Relaxed structures: Fm-3m Al(110) on P-3m1 ThCu2P2(0001)

5 cells of Al(110) on 4 of ThCu2P2(0001), with [001] along [11-20]; the film is strained by +0.5% and −1.5% in the plane and +0.6% along its normal. The learned potential PET-MAD placed the film on the substrate, for up to three pairs of terminations. DFT then relaxed up to 6 Å on each side of the interface, with the rest of the substrate held and the rest of the film rigid, and the same atoms of each slab alone.

The interface (Al45Cu32P32Th16), relaxed in r2SCAN+rVV10:
125
Lattice="3.9978 0 0 0 13.8489 0 0 0 50.4" pbc="T T F"
Cu 1.995 1.153 6.749
Cu 3.994 4.615 6.749
Cu 1.995 8.077 6.749
Cu 3.994 11.539 6.749
P 3.994 2.308 6.969
P 1.995 5.77 6.969
P 3.994 9.232 6.969
P 1.995 12.694 6.969
Th 3.993 0 8.756
Th 1.994 3.462 8.756
Th 3.993 6.924 8.756
Th 1.994 10.386 8.756
P 1.997 1.154 10.483
P 3.996 4.616 10.483
P 1.997 8.079 10.483
P 3.996 11.541 10.483
Cu 0 2.308 11.123
Cu 1.999 5.77 11.123
Cu 0 9.233 11.123
Cu 1.999 12.695 11.123
Cu 1.999 1.154 12.882
Cu 0 4.616 12.882
Cu 1.999 8.079 12.882
Cu 0 11.541 12.882
P 0 2.308 13.498
P 1.999 5.77 13.498
P 0 9.233 13.498
P 1.999 12.695 13.498
Th 0 0 15.24
Th 1.999 3.462 15.24
Th 0 6.925 15.24
Th 1.999 10.387 15.24
P 1.999 1.154 16.982
P 0 4.616 16.982
P 1.999 8.079 16.982
P 0 11.541 16.982
Cu 0 2.308 17.598
Cu 1.999 5.77 17.598
Cu 0 9.233 17.598
Cu 1.999 12.695 17.598
Cu 1.999 1.154 19.357
Cu 0 4.616 19.357
Cu 1.999 8.079 19.357
Cu 0 11.541 19.357
P 0 2.308 19.973
P 1.999 5.77 19.973
P 0 9.233 19.973
P 1.999 12.695 19.973
Th 0 0 21.715
Th 1.999 3.462 21.715
Th 0 6.925 21.715
Th 1.999 10.387 21.715
P 1.999 1.154 23.458
P 0 4.616 23.458
P 1.999 8.079 23.458
P 0 11.541 23.458
Cu 0 2.308 24.074
Cu 1.999 5.77 24.074
Cu 0 9.233 24.074
Cu 1.999 12.695 24.074
Cu 1.999 1.318 25.824
Cu 3.997 4.775 25.836
Cu 2.005 8.217 25.828
Cu 0.005 11.687 25.816
P 3.995 2.468 26.437
P 1.998 5.913 26.447
P 0.007 9.364 26.428
P 2.002 12.842 26.426
Th 3.997 0.151 28.144
Th 2.011 10.52 28.139
Th 1.998 3.61 28.198
Th 3.99 7.069 28.191
P 1.995 1.261 29.939
P 0.028 11.71 29.924
P 2.002 8.252 29.985
P 3.976 4.729 30.056
Cu 1.957 5.934 30.442
Cu 0.019 9.441 30.41
Cu 0.005 2.362 30.466
Cu 2.002 12.865 30.692
Al 3.377 0.506 32.326
Al 3.411 11.37 32.331
Al 3.458 5.883 32.513
Al 3.341 8.591 32.573
Al 3.413 3.205 32.672
Al 1.38 12.855 33.543
Al 1.393 10.077 33.83
Al 1.414 1.752 33.904
Al 1.417 4.546 33.898
Al 1.372 7.276 33.88
Al 3.369 11.494 35.23
Al 3.391 0.328 35.251
Al 3.399 8.718 35.346
Al 3.405 3.121 35.397
Al 3.375 5.926 35.367
Al 1.399 1.727 36.742
Al 1.389 10.097 36.722
Al 1.361 12.833 36.706
Al 1.378 4.529 36.788
Al 1.383 7.322 36.778
Al 3.374 0.379 38.23
Al 3.374 3.149 38.23
Al 3.374 5.919 38.23
Al 3.374 8.688 38.23
Al 3.374 11.458 38.23
Al 1.374 1.761 39.675
Al 1.374 4.531 39.675
Al 1.374 7.3 39.675
Al 1.374 10.07 39.675
Al 1.374 12.84 39.675
Al 3.375 0.374 41.051
Al 3.375 3.143 41.051
Al 3.375 5.913 41.051
Al 3.375 8.683 41.051
Al 3.375 11.453 41.051
Al 1.376 1.752 42.528
Al 1.376 4.522 42.528
Al 1.376 7.292 42.528
Al 1.376 10.062 42.528
Al 1.376 12.831 42.528
Al 3.376 0.365 43.856
Al 3.376 3.135 43.856
Al 3.376 5.904 43.856
Al 3.376 8.674 43.856
Al 3.376 11.444 43.856

The strained slab of Fm-3m Al(110) alone (Al45), relaxed in r2SCAN+rVV10:
45
Lattice="3.9978 0 0 0 13.8489 0 0 0 25.6" pbc="T T F"
Al 3.385 0.376 7.116
Al 3.385 3.146 7.116
Al 3.385 5.916 7.116
Al 3.385 8.686 7.116
Al 3.385 11.455 7.116
Al 1.386 1.761 8.428
Al 1.386 4.531 8.428
Al 1.386 7.301 8.428
Al 1.386 10.071 8.428
Al 1.386 12.841 8.428
Al 3.385 0.377 9.912
Al 3.385 3.147 9.912
Al 3.385 5.917 9.912
Al 3.385 8.687 9.912
Al 3.385 11.456 9.912
Al 1.386 1.763 11.321
Al 1.386 4.532 11.321
Al 1.386 7.302 11.321
Al 1.386 10.072 11.321
Al 1.386 12.842 11.321
Al 3.385 0.379 12.791
Al 3.385 3.149 12.791
Al 3.385 5.919 12.791
Al 3.385 8.688 12.791
Al 3.385 11.458 12.791
Al 1.385 1.761 14.236
Al 1.385 4.531 14.236
Al 1.385 7.301 14.236
Al 1.385 10.07 14.236
Al 1.385 12.84 14.236
Al 3.385 0.374 15.612
Al 3.385 3.144 15.612
Al 3.385 5.913 15.612
Al 3.385 8.683 15.612
Al 3.385 11.453 15.612
Al 1.387 1.752 17.089
Al 1.387 4.522 17.089
Al 1.387 7.292 17.089
Al 1.387 10.062 17.089
Al 1.387 12.831 17.089
Al 3.387 0.365 18.417
Al 3.387 3.135 18.417
Al 3.387 5.905 18.417
Al 3.387 8.674 18.417
Al 3.387 11.444 18.417
